Relaxed crystal structures

AgYCdTe3 (R3m), relaxed in r2SCAN+rVV10:
{"group": "R3m", "cell": {"a": 4.514, "c": 33.063}, "sites": [["Y", "3a", 0, 0, 0], ["Te", "3a", 0, 0, 0.7156], ["Cd", "3a", 0, 0, 0.8024], ["Te", "3a", 0, 0, 0.4979], ["Ag", "3a", 0, 0, 0.5803], ["Te", "3a", 0, 0, 0.2804]]}

LiYCdTe3 (R3m), relaxed in r2SCAN+rVV10:
{"group": "R3m", "cell": {"a": 4.47, "c": 33.727}, "sites": [["Y", "3a", 0, 0, 0], ["Te", "3a", 0, 0, 0.7147], ["Cd", "3a", 0, 0, 0.8003], ["Te", "3a", 0, 0, 0.4965], ["Li", "3a", 0, 0, 0.576], ["Te", "3a", 0, 0, 0.2795]]}

LiYCdTe3 (R3m), relaxed in r2SCAN+rVV10:
{"group": "R3m", "cell": {"a": 4.4, "c": 32.828}, "sites": [["Y", "3a", 0, 0, 0], ["Te", "3a", 0, 0, 0.385], ["Cd", "3a", 0, 0, 0.4704], ["Te", "3a", 0, 0, 0.8409], ["Li", "3a", 0, 0, 0.2298], ["Te", "3a", 0, 0, 0.6127]]}

Na2Y2CdTe5 (P3m1), relaxed in r2SCAN+rVV10:
{"group": "P3m1", "cell": {"a": 4.433, "c": 18.742}, "sites": [["Y", "1a", 0, 0, 0], ["Te", "1b", "1/3", "2/3", 0.09], ["Cd", "1b", "1/3", "2/3", 0.2392], ["Te", "1c", "2/3", "1/3", 0.3026], ["Na", "1a", 0, 0, 0.4097], ["Te", "1b", "1/3", "2/3", 0.5134], ["Y", "1c", "2/3", "1/3", 0.6061], ["Te", "1a", 0, 0, 0.6987], ["Na", "1b", "1/3", "2/3", 0.8031], ["Te", "1c", "2/3", "1/3", 0.9072]]}

YCuCdTe3 (R3m), relaxed in r2SCAN+rVV10:
{"group": "R3m", "cell": {"a": 4.416, "c": 31.945}, "sites": [["Y", "3a", 0, 0, 0], ["Te", "3a", 0, 0, 0.7189], ["Cd", "3a", 0, 0, 0.8082], ["Te", "3a", 0, 0, 0.5077], ["Cu", "3a", 0, 0, 0.5881], ["Te", "3a", 0, 0, 0.2757]]}

Li2Y2CdTe5 (P3m1), relaxed in r2SCAN+rVV10:
{"group": "P3m1", "cell": {"a": 4.37, "c": 17.959}, "sites": [["Y", "1a", 0, 0, 0], ["Te", "1b", "1/3", "2/3", 0.0955], ["Cd", "1b", "1/3", "2/3", 0.2511], ["Te", "1c", "2/3", "1/3", 0.3206], ["Li", "1a", 0, 0, 0.4211], ["Te", "1b", "1/3", "2/3", 0.5129], ["Y", "1c", "2/3", "1/3", 0.612], ["Te", "1a", 0, 0, 0.7103], ["Li", "1b", "1/3", "2/3", 0.807], ["Te", "1c", "2/3", "1/3", 0.901]]}
